Orthorhombic BaAlInSe2Te2 from first principles

BaAlInSe2Te2 was built from BaAl2Se2Te2 (Cccm; itself a constructed crystal) by replacing 50% of the Al by In in an ordered pattern.

r2SCAN: meta-GGA DFT (our DFT code), gave the structure
HSE06: hybrid DFT (our DFT code), at the r2SCAN geometry
PBEsol: plane-wave DFT (our DFT code), relaxed for itself

Computing times, on virtual CPUs of a shared AMD EPYC server
Method | k-points | One run
r2SCAN (our DFT code) | 4×4×2 | 1.9 min on 1 CPU
PBEsol (our DFT code) | 4×4×2 | 65 s on 1 CPU
r2SCAN+D3(BJ)-ATM (our DFT code) | 4×4×2 | 70 s on 2 CPUs
DD-RSH-CAM (VASP) | 3×3×1 | not given
HSE06 (our DFT code) | 3×3×1 | 67 s on 2 CPUs
One run is the wall time to compute the 14-atom cell from scratch, at fixed geometry with those k-points, plus any analysis of its bands, orbitals and charges, which differs between methods. One run of DD-RSH-CAM (VASP) leaves out the run for its permittivity.

Spin-orbit coupling is left out of the properties listed below, though the crystal holds Te.

Band gap (eV): r2SCAN gives 2.11, HSE06 gives 2.55, PBEsol gives 1.67
Formation energy (eV/atom): r2SCAN gives −1.187, PBEsol gives −0.958
Volume per atom (Å³): r2SCAN gives 34.45, PBEsol gives 32.60
Mean static permittivity: r2SCAN gives 10.5, PBEsol gives 11.6
Bulk modulus (GPa): PBEsol gives 24
Harmonic-mean electron mass (m_e): r2SCAN gives 0.450

In r2SCAN the gap is indirect; the valence edge is mainly Te p and Se p.

At 0 K, r2SCAN finds no imaginary vibration at the zone centre. Its r2SCAN energy of mixing from BaAl2Se2Te2 and BaIn2Se2Te2 in the Cccm structure is +5 meV/atom.

data_BaAlInSe2Te2
_symmetry_space_group_name_H-M 'Ama2'
_symmetry_Int_Tables_number 40
_cell_length_a 11.968
_cell_length_b 11.851
_cell_length_c 6.801
_cell_angle_alpha 90
_cell_angle_beta 90
_cell_angle_gamma 90
loop_
_atom_site_label
_atom_site_fract_x
_atom_site_fract_y
_atom_site_fract_z
In1 0.25 0.2434 0.4874
Al1 0.25 0.258 0.0152
Se1 0.0889 0.2551 0.2279
Te1 0.25 0.0793 0.7752
Te2 0.75 0.076 0.2591
Ba1 0 0 0.0073